Relaxed surfaces of SrBeSi (P63/mmc)

Miller indices refer to the conventional cell with roughly a = 4.0 Å, c = 9.2 Å. A slab's termination, or an adsorbate's site, needn't be the most stable one. Unless it was free, the lattice is the bulk crystal's, which may come from another functional.

A (20-23) slab (14 Be, 14 Si and 14 Sr atoms), relaxed in r2SCAN with the first 15 atoms held:
42
Lattice="4.045 0 0 2.0225 21.1186 0 0 0 26.288" pbc="T T F"
Si 4.045 15.065 11.498
Sr 2.022 17.632 11.625
Si 4.045 20.199 11.751
Be 2.022 9.349 12.258
Sr 4.045 11.917 12.384
Be 2.022 14.484 12.511
Si 4.045 3.634 13.017
Sr 2.022 6.201 13.144
Si 4.045 8.768 13.271
Be 4.045 19.037 13.777
Sr 4.045 0.486 13.904
Be 2.022 3.053 14.03
Si 2.022 13.322 14.537
Sr 4.045 15.889 14.663
Si 2.022 18.456 14.79
Be 2.022 1.065 8.037
Sr 4.045 19.161 8.411
Si 4.045 0.678 8.654
Si 2.022 16.767 8.654
Sr 2.022 13.747 9.375
Be 4.045 16.197 9.44
Be 4.045 10.93 9.548
Sr 4.045 7.808 9.878
Si 2.022 10.502 10.13
Si 2.022 5.495 10.198
Be 2.022 20.718 10.707
Sr 2.022 2.364 10.784
Be 4.045 4.877 11.017
Be 4.045 7.644 15.269
Sr 2.022 10.187 15.341
Be 4.045 12.815 15.55
Si 2.022 1.899 16.173
Sr 4.045 4.543 16.268
Si 2.022 7.085 16.286
Be 4.045 1.449 16.776
Be 2.022 17.264 16.845
Sr 4.045 19.724 16.933
Si 4.045 11.61 17.64
Si 4.045 16.659 17.644
Sr 2.022 14.256 17.876
Be 2.022 11.091 18.232
Sr 4.045 8.41 18.287
